Relaxed structures from a DFT study of an ordered monolayer of the alcohol C4H10O (R-OH → RO* + H*, R = butyl, H* on a surface anion) on bare monoclinic WO3(001)

They can include metastable forms, forms that only their symmetry keeps from distorting, and reference structures, such as a clean host or a free molecule. Many lattices were held, and may come from another functional. Learned potentials proposed many of the starting structures, and made any amorphous part.

A slab (8 C, 20 H, 50 O and 16 W atoms), relaxed in rev-vdW-DF2 with the first 32 atoms held:
94
Lattice="5.1873 5.2081 0 -5.2289 5.2081 0 0 0 42" pbc="T T F"
O -1.098 1.441 1.007
O -0.805 6.32 1
O -2.29 4.812 2.746
O 2.88 4.854 2.699
W -1.08 6.256 2.661
W 4.048 6.331 2.661
O -4.856 5.127 2.781
O -2.564 7.489 2.782
O 0.109 2.528 3.24
O 0.368 5.108 3.168
O 2.628 7.508 3.171
O 0.051 7.768 3.194
W 1.564 3.659 3.407
W -3.744 3.763 3.408
O 4.067 5.947 4.964
O -1.424 6.228 4.975
O 1.916 3.687 5.095
O -3.694 4.072 5.104
W -1.072 1.102 6.664
O 0.459 2.131 6.727
O -2.209 2.538 6.728
O 0.05 4.708 6.725
W -1.014 6.202 6.665
O 0.395 7.387 6.666
O 2.626 5.152 7.223
O -2.19 7.699 7.233
O -0.018 9.959 7.222
W 1.601 3.622 7.293
W -3.709 3.694 7.293
O -2.533 5.107 7.284
O -0.984 1.367 8.868
O -0.675 6.237 8.857
O 1.193 3.572 9.01
O 1.497 8.436 8.997
O 3.115 4.647 10.527
O -2.042 4.587 10.582
O -4.636 5.104 10.618
W -1.034 6.15 10.591
W 4.227 6.137 10.587
O -2.547 7.253 10.636
O 0.544 5.13 11.118
O 2.688 7.225 11.132
O 0.105 2.459 11.225
W 1.594 3.577 11.167
O 0.031 7.717 11.16
W 1.589 8.735 11.158
O -1.387 6.032 12.749
O 4.206 5.709 12.757
O 2.046 3.597 12.878
O -3.497 3.955 12.874
O 0.144 2.456 14.375
O 2.658 7.262 14.445
O 0.052 7.721 14.398
W -0.989 0.996 14.458
O 0.525 5.078 14.536
W -0.989 6.198 14.466
W -3.58 3.6 15.041
O -4.715 5.096 15.035
O -2.524 7.234 14.989
W 1.632 3.585 15.062
O -2.039 4.648 15.153
O 3.101 4.736 15.209
O -0.933 1.64 16.631
O 1.112 3.441 16.732
O -0.544 6.403 16.675
O 1.389 8.267 16.702
H -0.202 2.289 16.835
H 0.173 7.079 16.858
H -2.519 6.315 17.264
H 2.932 5.558 17.501
C -1.531 6.34 17.747
C 3.757 6.206 17.831
H 0.024 9.866 17.832
H -1.327 4.225 17.955
H -1.457 7.275 18.33
C 4.841 5.407 18.531
H 3.337 6.992 18.485
C -1.301 5.114 18.611
H 0.843 5.32 18.702
H 0.49 0.874 18.799
H -2.161 5.021 19.301
C 0.005 5.159 19.403
H 0.376 3.021 19.524
H 3.501 4.026 19.512
C 4.319 4.716 19.791
H 0.681 8.433 19.858
H -0.015 6.03 20.084
C 0.255 3.882 20.201
H 3.867 5.464 20.468
C 0.192 9.161 20.527
H 1.169 3.956 20.811
H -0.585 3.663 20.882
H -4.217 4.644 20.89
H -0.202 8.615 21.398

A slab (8 C, 20 H, 50 O and 16 W atoms), relaxed in rev-vdW-DF2 with the first 32 atoms held:
94
Lattice="5.1873 5.2081 0 -5.2289 5.2081 0 0 0 42" pbc="T T F"
O -1.098 1.441 1.007
O -0.805 6.32 1
O -2.29 4.812 2.746
O 2.88 4.854 2.699
W -1.08 6.256 2.661
W 4.048 6.331 2.661
O -4.856 5.127 2.781
O -2.564 7.489 2.782
O 0.109 2.528 3.24
O 0.368 5.108 3.168
O 2.628 7.508 3.171
O 0.051 7.768 3.194
W 1.564 3.659 3.407
W -3.744 3.763 3.408
O 4.067 5.947 4.964
O -1.424 6.228 4.975
O 1.916 3.687 5.095
O -3.694 4.072 5.104
W -1.072 1.102 6.664
O 0.459 2.131 6.727
O -2.209 2.538 6.728
O 0.05 4.708 6.725
W -1.014 6.202 6.665
O 0.395 7.387 6.666
O 2.626 5.152 7.223
O -2.19 7.699 7.233
O -0.018 9.959 7.222
W 1.601 3.622 7.293
W -3.709 3.694 7.293
O -2.533 5.107 7.284
O -0.984 1.367 8.868
O -0.675 6.237 8.857
O 1.198 3.582 9.013
O 1.495 8.452 9.001
O -2.05 4.602 10.609
O 3.113 4.655 10.552
W -1.043 6.169 10.581
W 4.221 6.154 10.593
O -2.558 7.263 10.637
O -4.642 5.116 10.653
O 0.532 5.144 11.126
O 2.676 7.228 11.118
O 0.017 7.727 11.146
O 0.093 2.476 11.223
W 1.585 3.596 11.18
W 1.582 8.743 11.173
O -1.408 6.076 12.745
O 4.191 5.753 12.791
O 2.017 3.607 12.897
O -3.514 3.897 12.899
O 0.142 2.471 14.424
W -0.948 0.971 14.512
W -1.059 6.187 14.458
O 0.491 5.11 14.633
O 2.674 7.253 14.582
O 0.031 7.688 14.596
O -4.7 5.079 15.02
W 1.609 3.61 15.12
O -2.033 4.664 15.143
O -2.524 7.236 15.061
W 1.616 8.755 15.127
O 3.1 4.725 15.23
O -0.844 1.515 16.71
O 1.096 3.475 16.783
O 1.494 8.42 16.824
H -0.25 2.295 16.868
H -0.538 6.148 16.916
H 4.728 4.805 17.412
H -1.687 7.335 17.643
C 4.473 5.788 17.838
H -2.454 4.967 17.865
C -0.975 6.518 17.889
H 2.363 5.43 17.97
H 0.641 7.585 18.206
H 0.14 0.921 18.447
C -1.694 5.363 18.56
C 3.189 5.73 18.637
H -0.964 4.55 18.731
O 0.072 6.976 18.728
H 2.939 6.738 19.014
H 3.724 3.785 19.437
H -3.087 6.562 19.698
H 1.248 4.022 19.769
C 3.302 4.74 19.801
H -3.823 4.127 19.904
C -2.355 5.753 19.884
C 1.956 4.479 20.479
H 4.027 5.126 20.54
C -3.045 4.564 20.552
H -1.594 6.178 20.559
H -2.318 3.765 20.777
H 1.499 5.415 20.836
H 2.071 3.797 21.336
H -3.524 4.852 21.5

A slab (8 C, 20 H, 50 O and 16 W atoms), relaxed in rev-vdW-DF2 with the first 32 atoms held:
94
Lattice="5.1873 5.2081 0 -5.2289 5.2081 0 0 0 42" pbc="T T F"
O -1.098 1.441 1.007
O -0.805 6.32 1
O -2.29 4.812 2.746
O 2.88 4.854 2.699
W -1.08 6.256 2.661
W 4.048 6.331 2.661
O -4.856 5.127 2.781
O -2.564 7.489 2.782
O 0.109 2.528 3.24
O 0.368 5.108 3.168
O 2.628 7.508 3.171
O 0.051 7.768 3.194
W 1.564 3.659 3.407
W -3.744 3.763 3.408
O 4.067 5.947 4.964
O -1.424 6.228 4.975
O 1.916 3.687 5.095
O -3.694 4.072 5.104
W -1.072 1.102 6.664
O 0.459 2.131 6.727
O -2.209 2.538 6.728
O 0.05 4.708 6.725
W -1.014 6.202 6.665
O 0.395 7.387 6.666
O 2.626 5.152 7.223
O -2.19 7.699 7.233
O -0.018 9.959 7.222
W 1.601 3.622 7.293
W -3.709 3.694 7.293
O -2.533 5.107 7.284
O -0.984 1.367 8.868
O -0.675 6.237 8.857
O 1.189 3.574 9.01
O 1.502 8.441 8.997
O 3.112 4.644 10.522
O -2.038 4.595 10.602
O -4.633 5.107 10.627
W 4.223 6.133 10.586
W -1.039 6.171 10.592
O -2.557 7.254 10.63
O 0.541 5.139 11.121
O 2.683 7.221 11.124
O 0.028 7.727 11.148
O 0.095 2.463 11.225
W 1.578 3.586 11.164
W 1.599 8.739 11.159
O 4.205 5.7 12.745
O -1.373 6.066 12.77
O 2.038 3.595 12.872
O -3.483 3.932 12.88
O 0.596 7.196 14.358
W -0.845 0.844 14.474
O 0.668 1.929 14.463
O -1.961 2.397 14.493
W -0.901 6.123 14.475
O 0.165 4.557 14.554
W -3.436 3.483 15.037
O -1.983 7.608 15.006
O 0.147 9.744 14.981
W 1.694 3.508 15.063
O 2.775 5.051 15.122
O -2.357 4.993 15.21
O -0.661 1.31 16.68
O -0.293 6.237 16.714
H 0.552 6.768 16.721
O 1.629 8.14 16.7
O 1.276 3.292 16.754
H -0.008 2.021 16.921
H 3.004 5.364 17.398
H -1.75 7.587 17.381
H -2.615 5.267 17.783
C 3.765 6.035 17.82
C -1.102 6.802 17.798
H 3.248 6.893 18.275
H -0.012 9.729 18.299
H -0.545 4.065 18.417
C -1.914 5.733 18.496
H -0.39 7.266 18.501
C 4.635 5.3 18.824
C -1.071 4.658 19.184
H -2.535 6.258 19.248
H 0.178 0.792 19.272
H -2.746 3.305 19.514
H 3.057 3.968 19.461
H -0.278 5.144 19.787
C 3.772 4.674 19.924
C -1.917 3.757 20.083
H 3.156 5.46 20.399
H -1.321 2.943 20.526
H -0.017 8.364 20.553
H -2.364 4.333 20.911
C -0.631 9.167 20.993
H 0.056 9.866 21.496
H -1.274 8.715 21.764

A slab (4 C, 10 H, 49 O and 16 W atoms), relaxed in rev-vdW-DF2 with the first 32 atoms held:
79
Lattice="5.1873 5.2081 0 -5.2289 5.2081 0 0 0 42" pbc="T T F"
O -1.098 1.441 1.007
O -0.805 6.32 1
O -2.29 4.812 2.746
O 2.88 4.854 2.699
W -1.08 6.256 2.661
W 4.048 6.331 2.661
O -4.856 5.127 2.781
O -2.564 7.489 2.782
O 0.109 2.528 3.24
O 0.368 5.108 3.168
O 2.628 7.508 3.171
O 0.051 7.768 3.194
W 1.564 3.659 3.407
W -3.744 3.763 3.408
O 4.067 5.947 4.964
O -1.424 6.228 4.975
O 1.916 3.687 5.095
O -3.694 4.072 5.104
W -1.072 1.102 6.664
O 0.459 2.131 6.727
O -2.209 2.538 6.728
O 0.05 4.708 6.725
W -1.014 6.202 6.665
O 0.395 7.387 6.666
O 2.626 5.152 7.223
O -2.19 7.699 7.233
O -0.018 9.959 7.222
W 1.601 3.622 7.293
W -3.709 3.694 7.293
O -2.533 5.107 7.284
O -0.984 1.367 8.868
O -0.675 6.237 8.857
O 1.196 3.584 9.013
O 1.497 8.448 8.999
O -2.055 4.604 10.611
O 3.107 4.66 10.55
O -4.646 5.114 10.645
W -1.05 6.173 10.579
W 4.219 6.155 10.593
O -2.561 7.267 10.63
O 0.525 5.144 11.135
O 2.68 7.232 11.133
O 0.015 7.724 11.147
O 0.094 2.475 11.228
W 1.581 3.6 11.182
W 1.579 8.745 11.179
O -1.427 6.077 12.739
O 4.211 5.731 12.783
O 2.026 3.605 12.896
O -3.53 3.914 12.9
W -0.99 6.095 14.433
W -0.868 0.899 14.511
O 0.636 1.991 14.499
O -2.034 2.394 14.515
O 0.504 7.199 14.531
O 0.157 4.612 14.623
W 1.701 3.531 15.129
O -2.009 7.573 15.096
W 1.677 8.678 15.134
O 0.146 9.805 15.059
O -2.354 4.995 15.217
O 2.788 5.05 15.17
O -0.728 1.421 16.699
O 1.257 3.346 16.805
O 1.673 8.233 16.799
H -0.024 2.082 16.93
H 2.883 5.652 17.574
C 3.845 6.068 17.9
H -0.385 9.362 17.879
H -3.728 5.804 18.067
H -1.541 1.706 18.578
C 4.728 5.02 18.554
C -4.312 5.547 18.97
H -3.389 3.599 19.255
H 4.182 4.656 19.445
H 0.792 1.281 19.537
C -3.526 4.54 19.809
H -2.53 4.929 20.072
H -4.055 4.31 20.748

A slab (4 C, 10 H, 49 O and 16 W atoms), relaxed in rev-vdW-DF2 with the first 32 atoms held:
79
Lattice="5.1873 5.2081 0 -5.2289 5.2081 0 0 0 42" pbc="T T F"
O -1.098 1.441 1.007
O -0.805 6.32 1
O -2.29 4.812 2.746
O 2.88 4.854 2.699
W -1.08 6.256 2.661
W 4.048 6.331 2.661
O -4.856 5.127 2.781
O -2.564 7.489 2.782
O 0.109 2.528 3.24
O 0.368 5.108 3.168
O 2.628 7.508 3.171
O 0.051 7.768 3.194
W 1.564 3.659 3.407
W -3.744 3.763 3.408
O 4.067 5.947 4.964
O -1.424 6.228 4.975
O 1.916 3.687 5.095
O -3.694 4.072 5.104
W -1.072 1.102 6.664
O 0.459 2.131 6.727
O -2.209 2.538 6.728
O 0.05 4.708 6.725
W -1.014 6.202 6.665
O 0.395 7.387 6.666
O 2.626 5.152 7.223
O -2.19 7.699 7.233
O -0.018 9.959 7.222
W 1.601 3.622 7.293
W -3.709 3.694 7.293
O -2.533 5.107 7.284
O -0.984 1.367 8.868
O -0.675 6.237 8.857
O 1.197 3.586 9.013
O 1.494 8.447 8.999
O -2.057 4.603 10.605
O 3.106 4.661 10.558
O -4.648 5.113 10.645
W -1.05 6.168 10.579
W 4.222 6.157 10.594
O -2.559 7.269 10.63
O 0.524 5.141 11.138
O 2.681 7.234 11.129
O 0.096 2.473 11.225
W 1.585 3.6 11.186
O 0.016 7.721 11.152
W 1.577 8.742 11.178
O -1.437 6.075 12.734
O 4.198 5.746 12.791
O 2.023 3.596 12.903
O -3.528 3.916 12.897
O 0.168 2.445 14.431
W -1.06 6.16 14.439
W -0.967 0.98 14.507
O 2.672 7.271 14.528
O 0.47 5.082 14.616
O 0.031 7.658 14.611
W 1.621 3.589 15.129
O -4.732 5.06 15.057
O -2.498 7.239 15.103
W 1.593 8.755 15.145
O -2.046 4.678 15.164
O 3.079 4.746 15.228
O -0.905 1.582 16.675
O 1.1 3.488 16.789
O 1.516 8.367 16.824
H -0.207 2.252 16.902
H 2.754 5.746 17.559
C 3.696 6.209 17.88
H -0.456 9.546 17.88
H -3.868 6.062 18.021
C 4.627 5.209 18.542
H -1.729 1.843 18.551
C -4.432 5.799 18.935
H -3.423 3.898 19.244
H 4.106 4.838 19.445
H 0.64 1.538 19.485
C -3.596 4.842 19.784
H -2.617 5.278 20.032
H -4.108 4.604 20.73

A slab (4 C, 10 H, 49 O and 16 W atoms), relaxed in rev-vdW-DF2 with the first 32 atoms held:
79
Lattice="5.1873 5.2081 0 -5.2289 5.2081 0 0 0 42" pbc="T T F"
O -1.098 1.441 1.007
O -0.805 6.32 1
O -2.29 4.812 2.746
O 2.88 4.854 2.699
W -1.08 6.256 2.661
W 4.048 6.331 2.661
O -4.856 5.127 2.781
O -2.564 7.489 2.782
O 0.109 2.528 3.24
O 0.368 5.108 3.168
O 2.628 7.508 3.171
O 0.051 7.768 3.194
W 1.564 3.659 3.407
W -3.744 3.763 3.408
O 4.067 5.947 4.964
O -1.424 6.228 4.975
O 1.916 3.687 5.095
O -3.694 4.072 5.104
W -1.072 1.102 6.664
O 0.459 2.131 6.727
O -2.209 2.538 6.728
O 0.05 4.708 6.725
W -1.014 6.202 6.665
O 0.395 7.387 6.666
O 2.626 5.152 7.223
O -2.19 7.699 7.233
O -0.018 9.959 7.222
W 1.601 3.622 7.293
W -3.709 3.694 7.293
O -2.533 5.107 7.284
O -0.984 1.367 8.868
O -0.675 6.237 8.857
O 1.199 3.57 9.012
O 1.508 8.45 9.001
O 3.118 4.644 10.539
O -2.032 4.596 10.626
O -4.628 5.107 10.634
W 4.227 6.135 10.576
W -1.02 6.168 10.598
O -2.545 7.249 10.654
O 0.551 5.137 11.119
O 2.689 7.222 11.133
O 0.094 2.459 11.221
W 1.587 3.574 11.183
O 0.037 7.728 11.152
W 1.607 8.744 11.179
O 4.225 5.693 12.725
O -1.339 6.06 12.793
O 2.01 3.577 12.893
O -3.492 3.919 12.909
W 4.284 6.044 14.437
O 0.576 7.238 14.407
W -0.898 6.124 14.51
O -1.976 2.379 14.609
O 0.185 4.575 14.606
O 0.59 1.936 14.672
O -2.02 7.593 15.024
W -3.481 3.508 15.106
O 2.802 5.066 15.144
O 0.131 9.809 15.069
W 1.681 3.501 15.175
O -2.353 4.985 15.232
O -0.364 6.248 16.705
O 1.567 8.186 16.763
O 1.389 3.418 16.869
H 0.36 6.904 16.893
H -2.305 6.382 17.426
H -1.346 4.035 17.683
C -1.303 6.17 17.827
C -1.241 4.8 18.472
H -1.041 6.975 18.533
H -0.248 4.646 18.927
H -3.327 4.791 19.031
H 2.719 7.655 19.341
C -2.348 4.612 19.511
C -2.329 3.211 20.123
H -2.246 5.371 20.308
H -1.369 3.009 20.624
H 2.058 8.294 20.867
